Relaxed structures: Sn(100) on Ta2C(0001) (anti-CdI2 structure)

The metal film is strained to fit the substrate, and the learned potential PET-MAD placed it. DFT then relaxed the substrate's upper half and the film's two nearest planes, with the rest of the film rigid.

The strained film alone (48 Sn atoms), relaxed in r2SCAN+rVV10:
48
Lattice="3.1028 -10.7485 0 10.8599 -2.6871 0 0 0 29.8325" pbc="T T F"
Sn 8.269 -9.883 15.064
Sn 6.748 -4.442 15.111
Sn 1.192 -3.179 15.137
Sn 2.677 -8.573 15.208
Sn 5.847 -7.628 15.437
Sn 10.501 -12.107 15.504
Sn 5.135 -10.692 15.473
Sn 11.36 -8.928 15.495
Sn 8.918 -6.765 15.486
Sn 3.58 -5.423 15.465
Sn 9.832 -3.643 15.477
Sn 4.301 -2.308 15.452
Sn 8.158 -9.886 18.075
Sn 6.622 -4.517 18.12
Sn 1.286 -3.14 18.136
Sn 2.835 -8.522 18.193
Sn 10.601 -12.093 18.426
Sn 5.051 -10.794 18.404
Sn 11.255 -8.998 18.428
Sn 5.949 -7.611 18.383
Sn 9.059 -6.721 18.414
Sn 3.5 -5.412 18.4
Sn 9.707 -3.614 18.41
Sn 4.407 -2.244 18.392
Sn 10.155 -12.226 21.369
Sn 13.258 -11.331 21.369
Sn 5.501 -10.659 21.369
Sn 8.604 -9.763 21.369
Sn 11.706 -8.867 21.369
Sn 5.501 -7.748 21.369
Sn 8.604 -6.852 21.369
Sn 11.706 -5.956 21.369
Sn 3.949 -5.284 21.369
Sn 7.052 -4.389 21.369
Sn 10.155 -3.493 21.369
Sn 3.95 -2.373 21.369
Sn 10.931 -12.002 24.302
Sn 4.725 -10.883 24.302
Sn 7.828 -9.987 24.302
Sn 10.931 -9.091 24.302
Sn 3.174 -8.419 24.302
Sn 6.277 -7.524 24.302
Sn 9.379 -6.628 24.302
Sn 3.174 -5.508 24.302
Sn 6.277 -4.613 24.302
Sn 9.379 -3.717 24.302
Sn 1.622 -3.045 24.302
Sn 4.725 -2.15 24.302

The substrate's slab alone (26 C and 52 Ta atoms), relaxed in r2SCAN+rVV10:
78
Lattice="3.1028 -10.7485 0 10.8599 -2.6871 0 0 0 29.8325" pbc="T T F"
Ta 12.413 -12.541 5.5
Ta 4.656 -9.853 5.5
Ta 7.758 -9.854 5.5
Ta 10.861 -9.854 5.5
Ta 3.104 -7.166 5.5
Ta 6.207 -7.166 5.5
Ta 9.31 -7.166 5.5
Ta 1.553 -4.479 5.5
Ta 4.656 -4.479 5.5
Ta 7.758 -4.479 5.5
Ta 10.861 -4.479 5.5
Ta 3.104 -1.792 5.5
Ta 6.207 -1.792 5.5
C 6.206 -10.749 6.71
C 9.309 -10.749 6.71
C 12.412 -10.749 6.71
C 4.655 -8.062 6.71
C 7.758 -8.062 6.71
C 10.861 -8.062 6.71
C 3.103 -5.375 6.71
C 6.206 -5.375 6.71
C 9.309 -5.375 6.71
C 1.552 -2.687 6.71
C 4.655 -2.688 6.71
C 7.758 -2.688 6.71
C 0.001 0 6.71
Ta 7.757 -11.644 7.956
Ta 10.86 -11.644 7.956
Ta 3.103 -8.957 7.956
Ta 6.206 -8.957 7.956
Ta 9.309 -8.957 7.956
Ta 12.411 -8.957 7.956
Ta 4.654 -6.27 7.956
Ta 7.757 -6.27 7.956
Ta 10.86 -6.27 7.956
Ta 3.103 -3.583 7.956
Ta 6.206 -3.583 7.956
Ta 9.309 -3.583 7.956
Ta 1.551 -0.896 7.956
Ta 12.413 -12.539 10.43
Ta 4.656 -9.852 10.43
Ta 7.759 -9.852 10.43
Ta 10.861 -9.852 10.43
Ta 3.104 -7.165 10.43
Ta 6.207 -7.165 10.43
Ta 9.31 -7.165 10.43
Ta 1.553 -4.478 10.43
Ta 4.656 -4.478 10.43
Ta 7.759 -4.478 10.43
Ta 10.861 -4.478 10.43
Ta 3.104 -1.791 10.43
Ta 6.207 -1.791 10.43
C 3.104 -10.748 11.673
C 6.207 -10.748 11.673
C 9.31 -10.748 11.673
C 12.413 -10.748 11.673
C 4.656 -8.061 11.673
C 7.758 -8.061 11.673
C 10.861 -8.061 11.673
C 3.104 -5.373 11.673
C 6.207 -5.373 11.673
C 9.31 -5.373 11.673
C 1.553 -2.686 11.673
C 4.656 -2.686 11.673
C 7.758 -2.686 11.673
Ta 7.758 -11.643 12.883
Ta 10.861 -11.643 12.883
Ta 3.104 -8.956 12.883
Ta 6.207 -8.956 12.883
Ta 9.31 -8.956 12.883
Ta 12.413 -8.956 12.883
Ta 4.656 -6.269 12.883
Ta 7.758 -6.269 12.883
Ta 10.861 -6.269 12.883
Ta 3.104 -3.582 12.883
Ta 6.207 -3.582 12.883
Ta 9.31 -3.582 12.883
Ta 1.553 -0.895 12.883

The strained film alone (48 Sn atoms), relaxed in r2SCAN+rVV10:
48
Lattice="3.1028 -10.7485 0 10.8599 -2.6871 0 0 0 29.8325" pbc="T T F"
Sn 10.206 -12.274 14.962
Sn 13.309 -11.378 14.962
Sn 5.033 -10.856 14.962
Sn 8.136 -9.96 14.962
Sn 11.239 -9.065 14.962
Sn 5.552 -7.795 14.962
Sn 8.654 -6.899 14.962
Sn 11.757 -6.004 14.962
Sn 3.482 -5.482 14.962
Sn 6.584 -4.586 14.962
Sn 9.687 -3.69 14.962
Sn 4 -2.421 14.962
Sn 10.457 -12.197 17.889
Sn 4.792 -10.921 17.889
Sn 7.895 -10.026 17.889
Sn 10.998 -9.13 17.889
Sn 2.701 -8.614 17.889
Sn 5.803 -7.718 17.889
Sn 8.906 -6.823 17.889
Sn 3.241 -5.547 17.889
Sn 6.344 -4.651 17.889
Sn 9.447 -3.756 17.889
Sn 1.149 -3.24 17.889
Sn 4.252 -2.344 17.889
Sn 9.955 -12.348 20.911
Sn 13.057 -11.452 20.911
Sn 5.3 -10.78 20.911
Sn 8.403 -9.885 20.911
Sn 11.506 -8.989 20.911
Sn 5.3 -7.869 20.911
Sn 8.403 -6.974 20.911
Sn 11.506 -6.078 20.911
Sn 3.749 -5.406 20.911
Sn 6.852 -4.51 20.911
Sn 9.955 -3.615 20.911
Sn 3.749 -2.495 20.911
Sn 10.73 -12.124 23.845
Sn 4.525 -11.004 23.845
Sn 7.628 -10.109 23.845
Sn 10.73 -9.213 23.845
Sn 2.973 -8.541 23.845
Sn 6.076 -7.645 23.845
Sn 9.179 -6.75 23.845
Sn 2.973 -5.63 23.845
Sn 6.076 -4.734 23.845
Sn 9.179 -3.839 23.845
Sn 1.422 -3.167 23.845
Sn 4.525 -2.271 23.845
